Relaxed structures: MgTa on amorphous Al2O3

The learned potential PET-MAD made the oxide and the electrode by melting and quenching. DFT then relaxed the atoms toward forces of 0.1 eV/Å.

A periodic stack of oxide and electrode (Al58Mg30O87Ta29), relaxed in r2SCAN:
204
Lattice="10.5 0 0 0 10.5 0 0 0 27.7145" pbc="T T T"
O 0.861 6.535 0.143
Al 1.55 2.758 0.35
Al 8.45 9.993 0.402
O 8.763 2.105 0.469
O 8.672 8.208 0.49
O 3.194 2.047 0.58
O 6.386 6.453 0.64
Al 4.616 0.955 0.731
O 9.073 5.769 0.755
O 0.242 3.792 1.074
O 0.845 1.055 1.207
Al 5.017 5.547 1.347
Al 0.188 5.495 1.47
O 2.581 9.042 1.534
O 3.306 6.024 1.597
Al 7.708 7.128 1.614
O 8.154 0.108 2.062
Al 8.658 1.806 2.212
O 5.415 0.751 2.301
O 6.83 8.379 2.537
O 5.608 4.693 2.714
O 7.418 2.921 2.784
Al 0.681 0.718 2.91
O 0.805 5.898 3.041
Al 2.112 9.169 3.143
Al 6.574 10.026 3.09
Al 2.579 6.17 3.215
O 7.682 6.281 3.207
O 0.28 9.49 3.35
O 10.001 1.913 3.407
Al 5.976 2.051 3.392
Al 7.553 4.56 3.546
O 2.266 0.411 3.708
O 2.555 7.738 4.055
O 9.224 4.4 4.202
O 3.131 4.831 4.221
Al 6.45 7.468 4.157
O 6.919 0.859 4.337
Al 4.952 4.635 4.341
O 4.785 2.787 4.428
O 5.569 9.12 4.381
Al 10.376 5.699 4.61
O 5.082 6.406 4.818
Al 10.16 2.912 4.964
Al 10.3 9.04 5.033
O 6.674 4.368 5.1
O 0.176 7.298 5.362
Al 2.106 0.576 5.503
O 0.719 4.379 5.517
O 7.335 7.403 5.745
O 0.825 1.729 5.78
Al 2.412 4.586 5.85
O 8.897 9.855 5.759
Al 2.106 7.838 5.863
O 1.367 9.482 5.865
Al 4.933 9.704 5.907
O 3.853 0.658 5.977
Al 7.544 0.874 6.005
Al 4.607 2.267 6.121
O 8.743 2.368 6.054
O 3.826 8.444 6.431
Al 7.421 3.554 6.481
O 2.708 6.229 6.467
Al 4.435 6.788 6.462
O 6.287 2.179 6.724
O 3.502 3.511 6.708
Al 7.819 8.821 6.729
O 6.498 10.011 6.742
Al 7.266 6.392 7.301
Mg 10.261 1.556 7.574
O 7.846 4.774 7.635
O 5.55 6.406 7.716
O 8.189 7.724 8.034
Mg 3.251 3.368 8.729
Mg 9.598 7.967 9.337
Mg 5.955 1.725 9.462
Mg 7.742 4.299 9.745
Mg 1.149 0.017 9.763
Mg 5.166 6.295 9.759
Mg 4.45 9.599 9.969
Mg 2.082 7.524 10.348
Mg 8.67 0.584 10.353
Mg 0.207 2.877 10.412
Ta 3.252 1.769 11.024
Mg 2.349 4.639 11.336
Mg 7.172 8.584 11.368
Ta 5.25 3.689 11.46
Mg 9.799 5.747 11.772
Ta 10.33 8.831 12.017
Ta 2.511 9.795 12.115
Ta 5.59 0.706 12.216
Ta 4.463 7.737 12.263
Ta 7.966 2.791 12.389
Ta 6.819 5.786 12.455
Ta 0.734 1.242 12.917
Ta 1.593 7.272 13.268
Ta 8.558 10.481 13.286
Ta 3.887 5.448 13.543
Ta 3.51 2.399 13.66
Mg 1.028 4.25 14.004
Ta 8.758 7.572 13.986
Ta 6.037 3.511 14.177
Ta 6.054 8.82 14.26
Ta 8.627 4.903 14.524
Ta 3.521 10.204 14.566
Ta 0.602 9.607 14.739
Ta 6.342 0.908 14.799
Ta 9.092 2.09 14.875
Ta 6.029 6.196 15.044
Ta 1.611 1.843 15.647
Ta 3.207 7.519 15.579
Ta 0.419 6.997 15.743
Ta 3.588 4.334 15.977
Mg 8.344 9.456 16.156
Ta 4.313 1.74 16.543
Mg 6.96 3.838 16.803
Mg 10.393 4.088 16.815
Ta 4.995 9.369 16.882
Ta 2.313 9.979 17.038
Mg 8.302 6.539 17.074
Mg 10.117 0.963 17.548
Mg 7.065 1.129 17.699
Mg 5.108 6.394 17.762
Mg 1.964 5.847 18.057
Mg 2.134 2.469 18.355
Mg 10.423 8.436 18.453
Mg 4.887 3.662 18.805
Mg 6.877 8.72 18.934
Mg 3.31 8.217 19.191
Mg 4.647 0.563 19.316
Mg 8.735 3.81 19.349
Al 6.864 5.974 19.808
O 2.284 6.443 20.035
O 10.059 7.786 20.393
O 5.783 1.433 20.836
O 4.423 3.928 20.75
O 8.01 5.029 20.836
O 7.063 7.627 20.791
Al 3.706 5.57 20.902
Al 0.864 6.807 21.087
Al 8.7 8.209 21.443
O 8.136 9.819 21.724
Al 5.216 2.819 21.835
O 0.22 5.235 21.82
Al 6.752 0.344 21.883
O 4.212 7.077 21.892
Al 5.746 7.921 22.011
Al 8.997 5.223 22.261
O 2.759 5.157 22.432
O 5.39 9.644 22.399
O 1.414 7.65 22.557
O 9.111 7.046 22.84
O 4.238 1.795 23.016
O 6.959 1.607 23.106
Al 1.254 4.735 23.205
Al 2.903 6.808 23.235
O 5.717 3.86 23.303
O 8.929 3.906 23.38
O 6.487 7.057 23.374
Al 4.223 10.373 23.552
Al 8.191 2.487 24.019
O 1.388 3.134 24.01
Al 5.754 5.486 23.965
Al 0.009 7.345 24
O 2.535 0.456 24.079
Al 2.885 2.199 24.174
O 3.363 8.58 24.329
Al 5.596 2.177 24.424
O 1.207 6.065 24.403
O 4.16 6.117 24.474
O 0.213 9.135 24.482
O 9.526 1.397 24.629
Al 1.896 9.527 24.826
O 5.269 0.379 24.885
Al 7.443 7.534 24.913
O 7.785 9.359 24.951
Al 9.331 10.151 25.116
Al 0.158 2.681 25.272
O 7.062 2.503 25.411
O 4.057 2.787 25.36
O 6.801 5.771 25.394
O 9.228 7.157 25.535
Al 4.319 7.519 25.466
O 5.879 8.154 25.834
O 9.855 3.9 26.128
Al 6.144 9.895 26.051
O 1.127 1.849 26.505
O 1.963 9.681 26.602
O 3.374 7.353 26.934
O 9.769 10.189 26.891
Al 6.516 5.274 27.01
Al 4.033 3.231 27.1
O 7.179 0.274 27.174
Al 7.182 2.183 27.171
Al 9.693 7.043 27.229
Al 0.828 0.317 27.34
O 2.423 4.189 27.28
O 4.838 4.811 27.428
O 7.456 3.969 27.542
O 4.636 9.966 27.468
O 5.489 2.222 27.615
Al 2.536 5.918 27.605
Al 9.203 3.846 27.71
Al 3.206 8.976 27.689

A periodic stack of oxide and electrode (Al58Mg30O87Ta29), relaxed in r2SCAN:
204
Lattice="10.5 0 0 0 10.5 0 0 0 27.5251" pbc="T T T"
O 2.193 1.503 0.347
O 7.016 2.42 0.257
O 6.696 7.44 0.624
Al 8.15 1.143 0.762
Al 1.941 7.723 0.942
O 2.028 9.529 0.926
Al 0.159 9.791 0.996
O 4.936 3.453 1.093
O 3.91 7.733 1.132
O 0.037 3.035 1.206
Al 6.732 4.073 1.167
Al 1.173 4.532 1.362
O 0.154 8.089 1.674
Al 2.242 0.571 1.837
O 1.925 6.202 1.859
O 10.108 5.187 2.144
O 6.244 5.457 2.305
O 8.433 0.742 2.378
Al 6.947 7.054 2.406
O 0.604 0.36 2.485
Al 3.896 3.137 2.502
Al 9.459 3.571 2.468
O 7.712 3.626 2.581
O 2.371 3.948 2.559
Al 10.202 6.821 2.79
O 3.499 1.362 2.92
Al 4.165 7.883 2.88
O 5.881 8.199 3.242
O 8.489 7.124 3.298
Al 9.72 0.837 3.537
Al 2.251 5.5 3.578
O 3.439 9.241 3.792
O 9.805 2.642 3.932
O 4.76 3.753 3.938
Al 6.508 4.362 3.87
O 3.756 6.472 3.928
O 0.841 6.532 4.131
Al 4.019 0.484 4.412
O 5.786 0.179 4.756
O 6.543 5.931 4.887
Al 6.086 8.949 4.885
O 2.124 4.372 5.024
O 9.511 10.423 4.954
O 7.181 3.088 5.092
Al 8.239 6.761 5.146
O 9.076 5.16 5.222
Al 8.94 3.43 5.303
Al 4.873 6.321 5.374
Al 3.698 3.631 5.592
Al 3.064 8.761 5.57
O 7.524 8.46 5.661
O 3.027 0.019 5.85
Al 6.359 1.651 5.77
O 4.581 2.022 5.818
O 4.756 8.077 5.797
Al 0.569 6.617 5.864
O 9.659 7.603 6.06
Al 9.099 9.322 6.199
O 1.976 7.659 6.332
Al 1.087 3.749 6.417
O 4.404 5.023 6.437
O 9.991 2.805 6.617
O 2.485 2.775 6.829
O 0.784 5.348 7.148
Al 3.401 1.261 7.151
O 7.339 1.338 7.171
O 9.384 10.207 7.736
Al 9.084 1.52 7.803
Mg 1.934 6.804 8.169
Mg 4.562 5.015 8.43
Mg 7.537 4.353 8.937
Mg 4.499 8.017 9.027
Mg 6.711 0.815 9.17
Mg 0.189 4.514 9.349
Mg 7.44 7.578 9.513
Mg 3.826 0.38 9.66
Mg 9.49 10.129 9.921
Mg 3.102 3.25 10.319
Mg 10.436 7.279 10.429
Ta 2.752 6.172 10.762
Ta 8.753 2.497 10.889
Ta 6.008 3.057 10.971
Ta 5.666 5.851 10.959
Ta 2.579 8.781 11.237
Mg 1.307 1.204 11.422
Ta 8.321 5.171 11.573
Ta 5.356 8.809 11.554
Mg 0.781 4.338 12.163
Ta 7.38 0.476 12.309
Ta 4.559 1.1 12.323
Ta 8.109 8.036 12.254
Mg 4.003 4.085 12.919
Mg 0.551 7.317 13.038
Ta 3.546 7.107 13.137
Ta 9.952 10.163 13.104
Ta 6.91 3.338 13.458
Ta 6.272 6.375 13.572
Ta 9.547 2.465 13.657
Mg 2.646 9.855 13.936
Mg 2.039 2.122 14.184
Ta 5.66 9.329 14.175
Mg 9.007 5.442 14.394
Ta 8.557 8.564 14.869
Ta 5.103 1.551 14.968
Mg 1.724 5.175 14.957
Ta 8.021 0.929 15.297
Mg 4.805 4.589 15.727
Ta 4.021 7.518 15.659
Mg 1.104 8.227 15.739
Ta 0.235 0.546 16.051
Ta 6.737 6.899 16.241
Ta 10.206 3.208 16.349
Ta 7.547 3.61 16.292
Ta 3.58 10.263 16.747
Ta 6.354 9.678 16.771
Mg 2.659 2.668 16.884
Mg 9.669 6.303 17.046
Ta 9.141 9.399 17.329
Mg 2.266 5.812 17.769
Ta 8.586 1.58 17.896
Mg 5.493 1.902 17.884
Ta 4.517 8.016 18.043
Mg 1.491 8.908 18.562
Mg 5.556 4.956 18.672
Mg 7.374 7.762 18.845
Mg 9.278 4.153 19.089
Mg 0.92 1.435 19.184
Al 3.685 10.391 19.634
O 4.536 1.514 20.243
O 1.961 10.156 20.274
O 7.495 0.701 20.546
O 1.975 2.534 20.619
O 7.801 8.266 20.64
O 4.717 4.273 20.68
Al 8.79 2.141 20.881
O 10.017 0.793 21.004
O 9.819 3.748 21.01
Al 8.635 9.829 21.05
Al 3.67 2.871 21.071
O 4.77 9.702 21.06
Al 5.838 0.674 21.159
Al 0.761 10.175 21.545
Al 0.947 3.548 21.642
O 5.484 7.004 21.686
Al 7.318 6.99 21.687
O 10.131 8.857 21.837
Al 5.414 5.241 21.924
O 7.223 5.18 21.923
O 2.094 4.77 22.102
Al 4.624 8.436 22.247
O 8.287 2.476 22.674
O 5.993 1.314 22.76
O 8.161 10.029 22.799
O 3.839 2.829 22.95
Al 8.221 4.21 23.072
O 7.995 7.368 23.237
O 0.681 2.794 23.314
O 3.171 8.509 23.31
O 1.188 10.496 23.253
Al 3.136 4.414 23.414
Al 9.234 8.679 23.437
Al 7.676 1.025 23.642
O 4.737 5.228 23.599
O 5.562 8.828 23.716
O 9.579 4.9 23.997
Al 4.994 1.9 24.121
Al 1.69 9.032 24.117
Al 0.43 1.294 24.2
O 0.228 8.107 24.406
Al 0.5 4.052 24.545
Al 6.913 8.024 24.482
O 7.265 4.334 24.648
O 3.949 0.628 24.745
O 9.315 0.799 24.74
Al 4.132 9.339 24.738
O 2.1 4.822 24.807
O 6.535 1.042 25.088
Al 5.617 5.005 25.192
O 8.253 8.905 25.161
O 1.395 1.576 25.632
O 4.985 3.28 25.57
O 6.488 6.695 25.583
O 2.513 9.438 25.634
Al 8.717 4.604 25.734
O 10.098 3.486 26.005
Al 0.041 7.557 26.103
O 5.166 8.918 26.222
Al 9.006 10.217 26.179
Al 2.845 0.681 26.309
O 9.254 6.356 26.304
Al 6.012 0 26.431
Al 2.558 5.462 26.422
O 4.296 5.94 26.441
O 1.59 6.963 26.799
Al 7.643 6.605 26.945
O 10.171 9.057 26.908
O 4.644 0.891 27.163
Al 0.65 2.369 27.179
Al 5.31 2.506 27.16
O 1.83 4.18 27.315
O 7.497 4.875 27.259
Al 5.013 7.439 27.269
O 7.527 10.318 27.275
O 9.816 0.873 27.506

A periodic stack of oxide and electrode (Al58Mg30O87Ta29), relaxed in r2SCAN:
204
Lattice="10.5 0 0 0 10.5 0 0 0 28.2459" pbc="T T T"
O 8.486 8.343 0.105
O 6.182 0.02 0.348
O 0.712 0.709 0.325
O 8.36 1.858 0.487
O 5.87 7.403 0.487
Al 6.609 5.845 0.67
Al 6.801 8.858 0.693
Al 9.575 7.13 0.817
Al 9.889 1.438 1.209
Al 2.197 1.4 1.335
Al 3.553 6.054 1.283
O 5.086 4.998 1.361
Al 2.069 8.742 1.51
Al 7.199 0.891 1.741
O 8.138 6.317 1.673
O 0.583 7.675 1.765
O 3.172 2.768 2.019
O 6.084 2.169 2.163
O 3.348 7.671 2.246
Al 4.883 3.37 2.267
O 7.128 9.557 2.33
O 2.358 10.343 2.3
O 0.673 2.068 2.416
O 2.308 5.269 2.394
O 8.95 0.838 2.607
Al 1.183 6.483 3.053
O 10.14 5.726 3.393
Al 8.386 6.039 3.354
Al 2.504 3.64 3.456
Al 10.158 1.322 3.753
O 4.285 4.08 3.838
Al 2.359 0.262 4.025
Al 7.124 9.065 4.011
O 8.06 4.438 4.061
Al 3.741 7.894 4.06
O 8.181 7.526 4.301
O 5.605 8.149 4.285
O 1.809 7.459 4.393
O 2.812 1.896 4.476
O 0.648 0.071 4.603
Al 9.979 4.413 4.593
O 1.327 4.3 4.725
O 3.417 9.572 4.756
O 9.854 2.612 4.878
O 7.504 10.418 5.06
O 4.032 6.594 5.311
Al 4.511 4.899 5.363
O 5.689 2.209 5.686
Al 3.97 2.161 5.827
Al 7.563 4.314 5.806
O 6.138 5.389 5.884
Al 5.659 7.293 5.888
O 9.099 5.406 6.027
Al 8.715 7.196 6.011
Al 1.375 7.428 6.136
Al 6.938 1.109 6.22
O 10.182 8.172 6.19
Al 0.311 9.854 6.24
O 3.471 3.833 6.36
Al 1.753 4.364 6.514
Al 3.577 9.695 6.548
Al 9.805 2.298 6.631
O 8.042 2.722 6.726
O 7.218 7.767 6.765
O 1.894 9.074 6.87
O 3.651 0.879 7.009
O 1.568 5.997 7.01
O 4.879 8.606 6.969
O 10.264 0.695 7.169
O 0.68 3.185 7.254
O 6.787 0.18 7.744
Al 6.381 8.933 7.969
Mg 1.1 1.768 8.653
Mg 4.224 1.539 8.962
Mg 7.627 3.277 8.988
Mg 5.675 5.57 9.053
Mg 1.887 9.414 9.311
Mg 7.213 0.433 9.789
Mg 1.155 6.619 10.182
Mg 3.013 4.074 10.324
Mg 8.456 5.454 10.745
Mg 6.833 7.857 10.661
Mg 0.147 3.579 10.828
Mg 4.596 9.659 10.785
Mg 10.104 0.227 11.188
Ta 2.396 1.191 11.299
Mg 5.762 4.252 11.652
Mg 4.001 6.649 11.672
Ta 8.022 2.413 11.863
Ta 2.104 8.966 12.042
Mg 9.708 7.608 12.434
Ta 5.481 1.371 12.627
Ta 7.467 9.92 12.606
Ta 1.448 5.414 12.828
Ta 3.235 3.16 13.108
Ta 0.422 2.451 13.398
Ta 9.143 4.525 13.384
Ta 7.027 6.535 13.411
Ta 5.077 8.704 13.515
Ta 2.959 0.293 13.912
Mg 0.058 9.892 14.058
Ta 8.348 1.455 14.278
Ta 6.457 3.506 14.299
Ta 4.394 5.462 14.396
Ta 2.394 7.65 14.416
Ta 7.833 8.657 14.949
Ta 5.991 0.269 15.163
Ta 1.749 4.549 15.239
Mg 10.093 6.604 15.211
Ta 4.051 2.35 15.717
Ta 1.231 1.619 15.885
Ta 9.581 3.428 15.998
Ta 5.506 7.478 16.006
Ta 7.426 5.471 16.151
Ta 3.545 9.376 16.228
Mg 0.591 8.959 16.715
Mg 8.828 0.356 16.803
Ta 6.908 2.817 16.852
Ta 4.799 4.737 17.048
Ta 2.63 6.649 16.985
Ta 2.099 3.572 17.605
Mg 8.125 8 17.895
Mg 10.344 5.639 18
Mg 6.101 10.375 18.026
Mg 2.493 0.703 18.326
Mg 10.097 2.191 18.677
Mg 4.666 7.924 18.68
Mg 4.686 2.516 18.819
Mg 6.707 5.366 19.17
Mg 1.737 8.293 19.251
Mg 3.249 5.497 19.617
O 9.168 1.156 20.084
Al 8.467 9.979 20.26
O 2.153 9.047 21.125
Al 8.088 1.954 21.216
O 6.796 5.799 21.182
O 9.915 9.193 21.164
O 6.857 3.226 21.503
O 3.206 6.117 21.538
O 7.339 0.337 21.564
O 5.082 8.502 21.645
O 4.756 1.106 21.659
O 1.21 1.401 21.729
O 9.5 5.935 21.793
Al 3.325 7.899 21.795
Al 0.843 10.064 21.765
Al 3.017 1.593 21.887
O 9.229 3.166 21.938
O 3.598 3.337 22.029
Al 8.088 4.749 21.954
Al 6.392 7.276 22.059
Al 9.428 7.707 22.122
Al 5.778 10.167 22.14
Al 5.326 2.75 22.167
O 7.796 8.2 22.363
Al 0.332 2.81 22.542
Al 2.804 4.82 22.664
O 1.065 4.44 22.856
O 2.972 7.813 23.539
O 0.808 9.854 23.501
Al 10.149 5.578 23.567
O 0.035 7.35 23.56
O 2.99 1.093 23.668
O 8.228 5.143 23.728
O 5.859 6.92 23.752
O 5.474 2.639 23.912
O 5.441 10.22 23.876
O 0.344 2.203 24.196
O 3.7 5.131 24.193
Al 4.197 6.849 24.449
Al 1.36 8.289 24.403
Al 1.481 0.641 24.526
Al 4.526 1.219 24.623
Al 7.091 6.039 24.771
Al 4.843 3.925 25.022
O 10.443 5.004 25.32
Al 5.542 9.347 25.455
O 5.959 5.058 25.616
O 2.05 9.536 25.606
O 3.786 2.691 25.674
Al 0.168 3.176 25.709
O 1.749 7.012 25.757
O 4.398 7.955 25.849
O 8.307 6.698 25.934
O 4.739 0.271 26.147
O 7.083 9.101 26.08
O 1.289 1.346 26.21
O 10.095 9.292 26.442
Al 8.586 8.45 26.529
O 9.108 3.345 26.556
Al 9.04 5.221 26.698
Al 2.844 8.012 26.763
Al 2.579 2.411 26.852
O 1.524 3.842 26.88
Al 1.34 5.679 26.887
Al 0.996 10.144 27.052
O 6.077 2.488 27.239
Al 7.659 3.018 27.582
Al 5.146 1.102 27.65
O 10.264 6.019 27.813
O 7.626 4.802 27.895
O 2.779 6.373 27.938
O 2.175 9.053 28.049
O 3.356 1.474 28.137

A periodic stack of oxide and electrode (Al58Mg30O87Ta29), relaxed in r2SCAN:
204
Lattice="10.5 0 0 0 10.5 0 0 0 27.8292" pbc="T T T"
O 7.939 3.404 0.286
O 8.07 0.647 0.455
O 5.177 3.371 0.511
O 8.944 6.032 0.47
O 5.793 6.898 0.719
Al 4.898 5.325 0.776
Al 7.55 7.258 0.835
O 0.75 6.482 1.242
Al 2.178 7.716 1.203
O 3.79 8.713 1.199
O 4.455 0.875 1.31
O 3.174 5.505 1.287
O 1.238 3.889 1.418
Al 2.873 10.365 1.358
Al 0.6 2.29 1.532
Al 6.634 3.348 1.473
O 7.135 8.784 1.764
O 1.498 9.328 1.842
Al 5.353 8.311 2.013
O 2.038 1.379 2.148
Al 8.25 0.97 2.156
O 6.075 4.792 2.264
Al 9.75 6.375 2.353
O 6.747 1.895 2.523
Al 1.796 5.246 2.494
O 9.752 1.846 2.603
O 7.941 6.67 2.67
Al 5.267 0.936 2.891
O 2.27 7.13 3.02
O 9.966 8.039 2.99
Al 8.269 8.592 3.221
O 5.406 9.754 3.339
O 5.071 7.151 3.393
O 8.585 10.345 3.399
O 0.24 5.425 3.54
Al 1.075 8.763 3.482
Al 2.513 2.257 3.627
O 2.717 4.038 3.604
Al 6.352 5.852 3.683
O 4.133 1.614 4.092
Al 9.97 0.869 4.23
Al 3.528 7.449 4.387
O 1.065 1.918 4.624
O 2.518 8.944 4.626
O 7.476 8.351 4.841
O 0.245 9.82 4.762
O 5.184 5.012 4.979
Al 5.966 9.331 5.019
Al 3.514 4.568 5.114
O 7.543 5.614 5.059
Al 0.7 5.809 5.211
O 2.546 6.074 5.353
O 8.998 1.422 5.621
O 6.224 0.447 5.725
O 4.601 8.416 5.743
O 10.2 7.2 5.781
Al 4.558 1.677 5.898
O 3.084 3.088 6.048
Al 8.167 7.049 5.981
Al 1.3 2.796 6.148
O 5.88 2.816 6.229
O 0.392 4.363 6.224
Al 6.517 4.58 6.245
Al 0.305 8.841 6.284
Al 3.18 9.401 6.263
Al 7.371 1.804 6.39
O 3.752 0.45 6.906
O 8.051 3.598 6.926
Al 9.652 0.911 7.214
O 1.807 8.883 7.254
O 9.691 9.671 7.325
O 0.607 1.851 7.455
Al 9.555 4.436 7.588
O 8.024 1.051 7.97
Mg 7.774 9.448 7.958
Mg 6.818 6.635 8.472
Mg 7.242 3.77 8.961
Mg 1.343 6.087 8.951
Mg 4.229 0.547 9.088
Mg 1.105 2.51 9.282
Mg 1.542 9.184 9.372
Mg 4.502 3.469 9.921
Mg 8.093 1.08 10.09
Mg 9.23 7.753 10.13
Ta 9.645 4.717 10.35
Mg 4.118 6.562 10.841
Mg 6.405 8.889 10.856
Ta 1.932 4.529 11.229
Ta 7.114 5.94 11.419
Ta 2.736 1.781 11.717
Ta 1.113 7.192 11.686
Ta 5.532 1.111 11.912
Ta 7.663 3.319 11.908
Ta 10.406 2.488 11.965
Ta 0.163 9.755 12.202
Mg 3.286 9.307 12.357
Ta 4.673 3.967 12.648
Ta 8.344 0.647 13.041
Ta 8.4 8.006 12.995
Ta 10.033 5.427 13.091
Ta 5.612 7.357 13.365
Ta 2.932 6.114 13.658
Ta 1.852 3.598 13.872
Ta 0.875 0.993 14.121
Ta 7.117 5.126 14.073
Ta 3.771 1.4 14.296
Ta 6.403 2.326 14.296
Ta 9.244 3.163 14.522
Ta 0.928 7.92 14.453
Ta 6.534 9.807 14.749
Ta 9.549 9.615 15.12
Mg 3.873 8.848 15.225
Ta 4.466 4.196 15.36
Ta 8.741 6.942 15.387
Mg 0.54 5.227 15.972
Ta 8.083 1.109 16.275
Mg 2.297 2.579 16.525
Ta 7.266 3.793 16.516
Mg 5.984 6.65 16.452
Mg 1.869 10.258 16.637
Ta 5.322 1.422 16.67
Mg 2.992 6.525 16.724
Mg 9.983 2.968 17.537
Mg 0.231 7.95 17.507
Mg 7.811 8.973 17.541
Mg 4.992 9.318 18.118
Mg 4.851 4.021 18.319
Mg 8.655 5.824 18.333
Mg 10.041 0.197 18.766
Mg 1.927 4.463 18.836
Mg 3.253 1.3 19.021
Mg 7.229 1.927 19.093
O 9.115 6.397 20.25
Mg 6.939 7.893 20.319
Al 9.851 8.096 20.515
O 10.415 0.779 20.776
O 2.824 0.767 20.95
O 7.761 2.101 21.185
Al 1.3 10.356 21.332
O 0.971 8.573 21.397
Al 9.281 5.263 21.591
O 8.473 8.638 21.557
Al 9.454 1.949 21.651
O 10.139 3.625 21.748
Al 3.579 2.075 21.879
O 0.839 5.965 21.892
O 4.992 3.232 21.966
O 7.523 4.735 21.973
Al 6.752 3.164 22.171
O 6.171 7.532 22.238
O 2.592 3.423 22.511
Al 1.124 4.344 22.486
Al 1.901 7.342 22.485
O 3.446 8.5 22.736
O 3.309 6.067 22.85
Al 4.097 4.46 23.023
Al 7.423 8.729 22.956
O 1.531 0.122 23.12
O 9.03 6.164 23.131
Al 7.212 6.125 23.163
Al 4.653 7.196 23.318
O 4.092 1.117 23.397
O 9.455 1.332 23.419
Al 3.211 10.071 23.476
O 5.62 5.446 23.613
O 6.983 10.238 23.562
O 6.696 2.421 23.889
O 0.619 4.712 24.142
Al 7.829 1.067 24.184
O 1.065 7.622 24.219
Al 0.428 0.823 24.295
Al 10.308 6.318 24.303
O 7.435 7.611 24.354
Al 5.017 2.148 24.564
O 4.333 3.757 24.702
O 1.061 2.192 25.238
O 4.911 7.171 25.157
O 3.172 9.479 25.15
Al 5.087 5.321 25.51
Al 0.405 3.81 25.604
Al 1.564 8.704 25.618
O 0.671 10.267 25.706
O 8.145 0.826 25.915
O 9.648 6.162 25.929
Al 6.544 7.623 25.905
O 9.224 3.501 26.079
O 4.819 1.33 26.159
O 6.801 5.621 26.231
Al 4.247 10.107 26.39
O 5.842 9.403 26.512
Al 1.476 1.252 26.747
O 1.152 4.883 26.8
Al 8.371 4.947 26.854
O 4.084 5.138 26.952
O 1.479 7.763 27.116
O 7.861 8.225 27.102
Al 7.484 9.986 27.051
Al 8.796 2.044 27.187
Al 0.254 6.378 27.342
O 2.778 0.123 27.392
O 2.653 2.636 27.367
Al 4.253 2.033 27.746
O 0.052 1.719 27.758
Al 2.526 4.392 27.773
